Relaxed surfaces of Zn3GaO4 (I-42m)

Miller indices refer to the conventional cell with roughly a = 4.7 Å, c = 9.3 Å. A slab's termination, or an adsorbate's site, needn't be the most stable one. Unless it was free, the lattice is the bulk crystal's, which may come from another functional.

A (112) slab (3 Ga, 12 O and 9 Zn atoms), relaxed in RPBE with the first 8 atoms held:
24
Lattice="5.7691 0 0 0 6.6676 0 0 0 20.1575" pbc="T T F"
Ga 3.843 0 9.691
Zn 0.958 1.667 9.691
Zn 3.843 3.334 9.691
Zn 0.958 5.001 9.691
O 2.006 0 10.331
O 4.764 1.584 10.343
O 4.764 5.084 10.343
O 1.91 3.334 10.467
Ga 5.74 3.334 6.37
Zn 0.072 0 7.235
Zn 2.86 1.699 7.24
Zn 2.86 4.969 7.24
O 0.936 1.719 7.572
O 3.875 3.334 7.577
O 0.936 4.949 7.572
O 3.857 0 7.67
Ga 1.912 3.334 12.514
Zn 4.798 1.661 12.726
Zn 4.798 5.007 12.726
Zn 1.885 0 12.755
O 2.828 1.748 12.917
O 0.074 3.334 12.862
O 2.828 4.92 12.917
O 5.736 0 12.997

A (112) slab (3 Ga, 12 O and 9 Zn atoms), relaxed in RPBE with the first 12 atoms held:
24
Lattice="5.7691 0 0 0 6.6676 0 0 0 20.1575" pbc="T T F"
Ga 5.74 3.334 5.12
Zn 0.072 0 5.985
Zn 2.86 1.699 5.99
Zn 2.86 4.969 5.99
O 0.936 1.719 6.322
O 3.875 3.334 6.327
O 0.936 4.949 6.322
O 3.857 0 6.42
Ga 3.843 0 8.441
Zn 0.958 1.667 8.441
Zn 3.843 3.334 8.441
Zn 0.958 5.001 8.441
O 2.008 0 8.893
O 4.759 1.592 8.909
O 4.759 5.076 8.909
O 1.908 3.334 9.089
Ga 1.908 3.334 11.136
Zn 1.88 0 11.396
Zn 4.793 1.665 11.358
Zn 4.793 5.003 11.358
O 2.823 1.745 11.541
O 0.07 3.334 11.496
O 2.823 4.923 11.541
O 5.729 0 11.608

A (112) slab with O added as an adsorbate (3 Ga, 13 O and 9 Zn atoms), relaxed in RPBE with the first 12 atoms held:
25
Lattice="5.7691 0 0 0 6.6676 0 0 0 20.1575" pbc="T T F"
O 5.736 0 5.911
O 2.828 1.748 5.99
O 0.074 3.334 6.045
O 2.828 4.92 5.99
Zn 1.885 0 6.152
Zn 4.798 1.661 6.181
Zn 4.798 5.007 6.181
Ga 1.912 3.334 6.393
O 1.91 3.334 8.441
O 2.006 0 8.576
O 4.764 1.584 8.565
O 4.764 5.084 8.565
Zn 0.935 1.63 8.757
Ga 3.843 0 9.114
Zn 3.861 3.337 9.058
Zn 0.959 5.009 9.175
O 3.703 0.107 11.046
O 3.834 3.191 11.103
O 1.083 4.878 11.251
Zn 2.583 1.698 11.543
Zn 3.02 4.97 11.864
O 0.684 1.781 12.037
Ga 5.578 3.546 12.005
Zn 5.576 6.563 12.097
O 4.722 4.954 12.988

A (112) slab with O added as an adsorbate (3 Ga, 13 O and 9 Zn atoms), relaxed in RPBE with the first 12 atoms held:
25
Lattice="5.7691 0 0 0 6.6676 0 0 0 20.1575" pbc="T T F"
O 5.736 0 5.911
O 2.828 1.748 5.99
O 0.074 3.334 6.045
O 2.828 4.92 5.99
Zn 1.885 0 6.152
Zn 4.798 1.661 6.181
Zn 4.798 5.007 6.181
Ga 1.912 3.334 6.393
O 1.91 3.334 8.441
O 2.006 0 8.576
O 4.764 1.584 8.565
O 4.764 5.084 8.565
Zn 3.862 3.334 8.797
Zn 0.966 1.648 9.06
Zn 0.966 5.02 9.06
Ga 3.846 0 9.188
O 3.986 0 11.125
O 0.774 1.856 11.114
O 0.774 4.811 11.114
Ga 5.441 3.334 11.396
Zn 0.14 0 11.852
O 3.663 3.334 11.984
Zn 2.705 1.512 12.087
Zn 2.706 5.156 12.087
O 1.8 0 12.954

A (112) slab (3 Ga, 12 O and 9 Zn atoms), relaxed in RPBE with the first 12 atoms held:
24
Lattice="5.7691 0 0 0 6.6676 0 0 0 20.1575" pbc="T T F"
O 5.736 0 5.911
O 2.828 1.748 5.99
O 0.074 3.334 6.045
O 2.828 4.92 5.99
Zn 1.885 0 6.152
Zn 4.798 1.661 6.181
Zn 4.798 5.007 6.181
Ga 1.912 3.334 6.393
O 1.91 3.334 8.441
O 2.006 0 8.576
O 4.764 1.584 8.565
O 4.764 5.084 8.565
Ga 3.839 0 9.015
Zn 0.946 1.673 9.06
Zn 3.875 3.334 9.052
Zn 0.947 4.994 9.061
O 3.854 6.664 11.079
O 0.938 1.71 11.211
O 3.883 3.328 11.193
O 0.94 4.949 11.209
Zn 2.865 1.694 11.491
Zn 2.868 4.964 11.492
Zn 0.061 6.661 11.509
Ga 5.75 3.314 12.407

A (112) slab with CO added as an adsorbate (1 C, 3 Ga, 13 O and 9 Zn atoms), relaxed in RPBE with the first 12 atoms held:
26
Lattice="5.7691 0 0 0 6.6676 0 0 0 20.1575" pbc="T T F"
O 5.736 0 5.911
O 2.828 1.748 5.99
O 0.074 3.334 6.045
O 2.828 4.92 5.99
Zn 1.885 0 6.152
Zn 4.798 1.661 6.181
Zn 4.798 5.007 6.181
Ga 1.912 3.334 6.393
O 1.91 3.334 8.441
O 2.006 0 8.576
O 4.764 1.584 8.565
O 4.764 5.084 8.565
Ga 3.842 6.667 9.032
Zn 0.942 1.663 9.071
Zn 3.867 3.334 9.054
Zn 0.943 5.005 9.07
O 3.854 6.665 11.054
O 0.922 1.691 11.178
O 3.867 3.334 11.189
O 0.923 4.976 11.175
Zn 2.85 1.687 11.525
Zn 2.849 4.978 11.536
Zn 0.033 6.666 11.765
Ga 0.001 3.337 12.288
C 5.6 0.004 13.882
O 5.559 0.006 15.033

A (112) slab with CO added as an adsorbate (1 C, 3 Ga, 13 O and 9 Zn atoms), relaxed in RPBE with the first 12 atoms held:
26
Lattice="5.7691 0 0 0 6.6676 0 0 0 20.1575" pbc="T T F"
O 5.736 0 5.911
O 2.828 1.748 5.99
O 0.074 3.334 6.045
O 2.828 4.92 5.99
Zn 1.885 0 6.152
Zn 4.798 1.661 6.181
Zn 4.798 5.007 6.181
Ga 1.912 3.334 6.393
O 1.91 3.334 8.441
O 2.006 0 8.576
O 4.764 1.584 8.565
O 4.764 5.084 8.565
Ga 3.832 0 9.029
Zn 0.961 1.68 9.071
Zn 0.961 4.987 9.071
Zn 3.849 3.334 9.173
O 3.887 0 10.961
O 0.95 1.708 11.167
O 0.95 4.959 11.167
O 3.803 3.334 11.265
Zn 0.045 0 11.355
Zn 2.868 1.625 11.891
Zn 2.868 5.042 11.891
Ga 5.737 3.334 12.232
C 2.739 0 13.494
O 2.681 0 14.666

A (112) slab (4 Ga, 16 O and 12 Zn atoms), relaxed in RPBE with the first 16 atoms held:
32
Lattice="5.7691 0 0 0 6.6676 0 0 0 22.8783" pbc="T T F"
Ga 3.843 0 9.691
Zn 0.958 1.667 9.691
Zn 3.843 3.334 9.691
Zn 0.958 5.001 9.691
O 2.006 0 10.331
O 4.764 1.584 10.343
O 4.764 5.084 10.343
O 1.91 3.334 10.467
Zn 1.916 0 12.412
Zn 4.801 1.667 12.412
Ga 1.916 3.334 12.412
Zn 4.801 5.001 12.412
O 2.837 1.75 13.064
O 0.08 3.334 13.052
O 2.837 4.918 13.064
O 5.753 0 13.187
Ga 5.709 3.334 6.454
Zn 2.86 1.669 7.069
Zn 2.86 4.999 7.069
Zn 0.074 0 7.179
O 0.948 1.697 7.669
O 3.809 3.334 7.666
O 0.948 4.971 7.669
O 3.873 0 7.759
Ga 5.756 0 15.231
Zn 2.873 1.673 15.434
Zn 2.873 4.994 15.434
Zn 5.73 3.334 15.458
O 3.918 0 15.578
O 0.903 1.586 15.63
O 0.903 5.081 15.63
O 3.813 3.334 15.707

A (112) slab (4 Ga, 16 O and 12 Zn atoms), relaxed in RPBE with the first 16 atoms held:
32
Lattice="5.7691 0 0 0 6.6676 0 0 0 22.8783" pbc="T T F"
Ga 5.709 3.334 5.204
Zn 2.86 1.669 5.819
Zn 2.86 4.999 5.819
Zn 0.074 0 5.929
O 0.948 1.697 6.419
O 3.809 3.334 6.416
O 0.948 4.971 6.419
O 3.873 0 6.509
Ga 3.843 0 8.441
Zn 0.958 1.667 8.441
Zn 3.843 3.334 8.441
Zn 0.958 5.001 8.441
O 2.006 0 9.081
O 4.764 1.584 9.093
O 4.764 5.084 9.093
O 1.91 3.334 9.217
Zn 1.919 0 11.213
Zn 4.788 1.681 11.221
Ga 1.91 3.334 11.174
Zn 4.788 4.987 11.221
O 2.825 1.746 11.68
O 0.078 3.334 11.661
O 2.825 4.921 11.68
O 5.748 0 11.839
Ga 5.747 0 13.886
Zn 2.862 1.671 14.106
Zn 5.723 3.334 14.135
Zn 2.862 4.996 14.106
O 3.908 0 14.24
O 0.893 1.588 14.296
O 0.893 5.08 14.296
O 3.803 3.334 14.356

A (112) slab (4 Ga, 16 O and 12 Zn atoms), relaxed in RPBE with the first 16 atoms held:
32
Lattice="5.7691 0 0 0 6.6676 0 0 0 22.8783" pbc="T T F"
O 3.813 3.334 5.921
O 0.903 1.586 5.998
O 0.903 5.081 5.998
O 3.918 0 6.05
Zn 2.873 1.673 6.194
Zn 5.73 3.334 6.17
Zn 2.873 4.994 6.194
Ga 5.756 0 6.397
O 5.753 0 8.441
O 2.837 1.75 8.565
O 0.08 3.334 8.576
O 2.837 4.918 8.565
Zn 1.916 0 9.217
Zn 4.801 1.667 9.217
Ga 1.916 3.334 9.217
Zn 4.801 5.001 9.217
O 1.914 3.334 11.187
O 1.992 0 11.303
O 4.768 1.599 11.298
O 4.768 5.068 11.298
Ga 3.839 0 11.884
Zn 0.959 1.691 11.976
Zn 3.842 3.334 12.003
Zn 0.959 4.976 11.976
O 3.87 0 13.822
O 0.946 1.697 13.992
O 3.802 3.334 14.015
O 0.946 4.971 13.992
Zn 0.049 0 14.448
Zn 2.866 1.643 14.585
Zn 2.866 5.025 14.585
Ga 5.71 3.334 15.214

A (112) slab with H added as an adsorbate (8 Ga, 1 H, 32 O and 24 Zn atoms), relaxed in RPBE with the first 32 atoms held:
65
Lattice="5.7691 6.6676 0 -5.7691 6.6676 0 0 0 22.8783" pbc="T T F"
O -1.956 3.334 5.921
O -1.956 10.001 5.921
O 0.903 1.586 5.998
O 0.903 5.081 5.998
O 0.903 8.254 5.998
O 0.903 11.749 5.998
O -1.851 6.668 6.05
O 3.918 6.668 6.05
Zn -0.039 3.334 6.17
Zn -2.896 4.994 6.194
Zn 2.873 4.994 6.194
Zn -2.896 8.341 6.194
Zn 2.873 8.341 6.194
Zn -0.039 10.001 6.17
Ga -0.013 6.668 6.397
Ga 5.756 6.668 6.397
O -0.016 6.668 8.441
O 5.753 6.668 8.441
O 0.08 3.334 8.576
O -2.932 4.918 8.565
O 2.837 4.918 8.565
O -2.932 8.417 8.565
O 2.837 8.417 8.565
O 0.08 10.001 8.576
Zn -0.968 1.667 9.217
Ga 1.916 3.334 9.217
Zn -0.968 5.001 9.217
Zn -3.853 6.668 9.217
Zn 1.916 6.668 9.217
Zn -0.968 8.334 9.217
Ga 1.916 10.001 9.217
Zn -0.968 11.668 9.217
O 1.919 3.34 11.192
O 1.912 10.004 11.194
O -0.98 1.585 11.303
O -1.004 5.071 11.31
O -3.774 6.676 11.318
O 1.99 6.675 11.308
O -1.004 8.267 11.32
O -1.014 11.72 11.306
Ga -1.931 6.677 11.891
Ga 3.837 6.662 11.868
Zn 0.938 11.656 11.938
Zn 0.99 1.703 11.993
Zn -1.91 3.306 11.959
Zn 0.957 4.973 11.959
Zn 0.96 8.372 11.978
Zn -1.937 9.982 12.034
O -1.893 6.631 13.822
O 3.864 6.659 13.805
O 0.993 1.719 13.999
O -1.963 3.286 13.995
O 0.936 4.953 13.994
O 0.918 8.389 14.01
O -1.979 9.988 14.034
O 0.954 11.709 13.989
Zn -2.892 4.967 14.284
Zn 0.064 6.667 14.332
Zn 0.028 0.064 14.386
Zn 2.864 5.02 14.557
Zn 2.84 8.272 14.631
Zn -2.907 8.374 14.924
Ga -0.031 3.271 15.197
Ga -0.108 10.047 15.222
H -2.755 7.891 16.406

A (112) slab with H added as an adsorbate (8 Ga, 1 H, 32 O and 24 Zn atoms), relaxed in RPBE with the first 32 atoms held:
65
Lattice="5.7691 6.6676 0 -5.7691 6.6676 0 0 0 22.8783" pbc="T T F"
O -1.956 3.334 5.921
O -1.956 10.001 5.921
O 0.903 1.586 5.998
O 0.903 5.081 5.998
O 0.903 8.254 5.998
O 0.903 11.749 5.998
O -1.851 6.668 6.05
O 3.918 6.668 6.05
Zn -0.039 3.334 6.17
Zn -2.896 4.994 6.194
Zn 2.873 4.994 6.194
Zn -2.896 8.341 6.194
Zn 2.873 8.341 6.194
Zn -0.039 10.001 6.17
Ga -0.013 6.668 6.397
Ga 5.756 6.668 6.397
O -0.016 6.668 8.441
O 5.753 6.668 8.441
O 0.08 3.334 8.576
O -2.932 4.918 8.565
O 2.837 4.918 8.565
O -2.932 8.417 8.565
O 2.837 8.417 8.565
O 0.08 10.001 8.576
Zn -0.968 1.667 9.217
Ga 1.916 3.334 9.217
Zn -0.968 5.001 9.217
Zn -3.853 6.668 9.217
Zn 1.916 6.668 9.217
Zn -0.968 8.334 9.217
Ga 1.916 10.001 9.217
Zn -0.968 11.668 9.217
O 1.92 3.312 11.2
O 1.92 10.023 11.2
O -1.028 1.617 11.335
O -0.989 5.048 11.288
O -3.772 6.668 11.317
O 1.965 6.668 11.306
O -0.989 8.287 11.288
O -1.028 11.718 11.335
Ga -1.904 6.668 11.795
Zn 0.969 4.945 11.946
Ga 3.81 6.668 11.879
Zn 0.969 8.39 11.946
Zn 0.943 1.683 11.974
Zn 0.943 11.652 11.974
Zn -1.942 3.364 12.065
Zn -1.942 9.971 12.065
O -1.765 6.668 13.676
O 3.778 6.668 13.819
O 0.918 1.654 13.997
O 0.948 4.913 13.987
O 0.948 8.422 13.987
O 0.918 11.681 13.997
O -2.028 3.489 14.104
O -2.028 9.846 14.104
Zn 0.166 6.668 14.24
Zn 5.696 6.668 14.401
Zn 2.873 4.955 14.631
Zn -2.944 5.228 14.649
Zn -2.944 8.107 14.649
Zn 2.873 8.38 14.631
Ga -0.074 3.311 15.194
Ga -0.074 10.024 15.194
H -3.082 6.668 15.779

A (112) slab (8 Ga, 32 O and 24 Zn atoms), relaxed in RPBE with the first 32 atoms held:
64
Lattice="5.7691 6.6676 0 -5.7691 6.6676 0 0 0 22.8783" pbc="T T F"
O -1.956 3.334 5.921
O -1.956 10.001 5.921
O 0.903 1.586 5.998
O 0.903 5.081 5.998
O 0.903 8.254 5.998
O 0.903 11.749 5.998
O -1.851 6.668 6.05
O 3.918 6.668 6.05
Zn -0.039 3.334 6.17
Zn -2.896 4.994 6.194
Zn 2.873 4.994 6.194
Zn -2.896 8.341 6.194
Zn 2.873 8.341 6.194
Zn -0.039 10.001 6.17
Ga -0.013 6.668 6.397
Ga 5.756 6.668 6.397
O -0.016 6.668 8.441
O 5.753 6.668 8.441
O 0.08 3.334 8.576
O -2.932 4.918 8.565
O 2.837 4.918 8.565
O -2.932 8.417 8.565
O 2.837 8.417 8.565
O 0.08 10.001 8.576
Zn -0.968 1.667 9.217
Ga 1.916 3.334 9.217
Zn -0.968 5.001 9.217
Zn -3.853 6.668 9.217
Zn 1.916 6.668 9.217
Zn -0.968 8.334 9.217
Ga 1.916 10.001 9.217
Zn -0.968 11.668 9.217
O 1.917 3.334 11.19
O 1.912 10.003 11.188
O -0.998 1.597 11.302
O -0.998 5.067 11.3
O -3.776 6.671 11.306
O 1.994 6.669 11.304
O -1.002 8.266 11.301
O -1.001 11.733 11.302
Ga -1.929 6.665 11.882
Ga 3.84 6.667 11.884
Zn 0.96 1.694 11.978
Zn -1.928 3.332 12.006
Zn 0.96 4.976 11.979
Zn 0.96 8.36 11.978
Zn -1.925 10.001 12.005
Zn 0.958 11.646 11.977
O -1.9 6.664 13.824
O 3.871 6.664 13.823
O 0.95 1.698 13.996
O -1.973 3.332 14.022
O 0.949 4.974 13.994
O 0.945 8.362 13.993
O -1.966 10.002 14.02
O 0.948 11.644 13.994
Zn -5.719 6.67 14.454
Zn 0.05 6.668 14.457
Zn -2.904 5.024 14.569
Zn 2.867 5.026 14.584
Zn -2.899 8.309 14.564
Zn 2.865 8.305 14.579
Ga -0.05 3.332 15.228
Ga -0.061 9.998 15.226

A (112) slab with H added as an adsorbate (3 Ga, 1 H, 12 O and 9 Zn atoms), relaxed in RPBE with the first 12 atoms held:
25
Lattice="5.7691 0 0 0 6.6676 0 0 0 20.1575" pbc="T T F"
O 5.736 0 5.911
O 2.828 1.748 5.99
O 0.074 3.334 6.045
O 2.828 4.92 5.99
Zn 1.885 0 6.152
Zn 4.798 1.661 6.181
Zn 4.798 5.007 6.181
Ga 1.912 3.334 6.393
O 1.91 3.334 8.441
O 2.006 0 8.576
O 4.764 1.584 8.565
O 4.764 5.084 8.565
Ga 3.833 6.657 9.048
Zn 0.943 1.669 9.052
Zn 3.86 3.362 9.122
Zn 0.972 4.982 9.117
O 3.864 0.032 11.01
O 0.955 1.643 11.171
O 3.808 3.384 11.183
O 0.944 4.924 11.174
Zn 2.884 1.699 11.446
Zn 0.033 6.611 11.436
Zn 2.835 4.971 12.088
Ga 5.715 3.33 12.281
H 2.938 5.482 13.562

A (112) slab with H added as an adsorbate (3 Ga, 1 H, 12 O and 9 Zn atoms), relaxed in RPBE with the first 12 atoms held:
25
Lattice="5.7691 0 0 0 6.6676 0 0 0 20.1575" pbc="T T F"
O 5.736 0 5.911
O 2.828 1.748 5.99
O 0.074 3.334 6.045
O 2.828 4.92 5.99
Zn 1.885 0 6.152
Zn 4.798 1.661 6.181
Zn 4.798 5.007 6.181
Ga 1.912 3.334 6.393
O 1.91 3.334 8.441
O 2.006 0 8.576
O 4.764 1.584 8.565
O 4.764 5.084 8.565
Ga 3.84 0 8.999
Zn 0.956 1.685 9.073
Zn 0.956 4.983 9.073
Zn 3.836 3.334 9.219
O 3.932 0 10.919
O 0.927 1.725 11.166
O 0.927 4.943 11.166
O 3.715 3.334 11.346
Zn 0.077 0 11.378
Zn 2.825 1.512 11.848
Zn 2.825 5.156 11.848
Ga 5.682 3.334 12.279
H 2.612 0 12.951

A (112) slab with C added as an adsorbate (1 C, 3 Ga, 12 O and 9 Zn atoms), relaxed in RPBE with the first 12 atoms held:
25
Lattice="5.7691 0 0 0 6.6676 0 0 0 20.1575" pbc="T T F"
O 5.736 0 5.911
O 2.828 1.748 5.99
O 0.074 3.334 6.045
O 2.828 4.92 5.99
Zn 1.885 0 6.152
Zn 4.798 1.661 6.181
Zn 4.798 5.007 6.181
Ga 1.912 3.334 6.393
O 1.91 3.334 8.441
O 2.006 0 8.576
O 4.764 1.584 8.565
O 4.764 5.084 8.565
Zn 0.935 1.623 8.671
Zn 3.865 3.347 9.126
Ga 3.84 0.005 9.165
Zn 0.961 5.005 9.227
O 3.581 0.201 11.034
O 3.919 3.212 11.127
O 1.227 4.636 11.172
Zn 2.571 1.824 11.559
Zn 2.988 5.034 12
Ga 5.633 3.647 12.141
O 0.722 1.869 12.215
Zn 5.522 0.192 12.542
C 4.679 5.163 13.08

A (112) slab with C added as an adsorbate (1 C, 3 Ga, 12 O and 9 Zn atoms), relaxed in RPBE with the first 12 atoms held:
25
Lattice="5.7691 0 0 0 6.6676 0 0 0 20.1575" pbc="T T F"
O 5.736 0 5.911
O 2.828 1.748 5.99
O 0.074 3.334 6.045
O 2.828 4.92 5.99
Zn 1.885 0 6.152
Zn 4.798 1.661 6.181
Zn 4.798 5.007 6.181
Ga 1.912 3.334 6.393
O 1.91 3.334 8.441
O 2.006 0 8.576
O 4.764 1.584 8.565
O 4.764 5.084 8.565
Zn 0.954 1.632 8.803
Ga 3.846 0.01 9.117
Zn 3.872 3.319 9.148
Zn 0.925 5.001 9.15
O 0.923 1.89 10.824
O 3.809 0.007 11.079
O 0.911 4.997 11.245
O 3.917 3.367 11.274
Zn 2.834 4.995 11.523
C 0.964 1.72 12.105
Zn 3.07 1.691 12.153
Zn 5.617 6.584 12.259
Ga 5.643 3.648 12.451
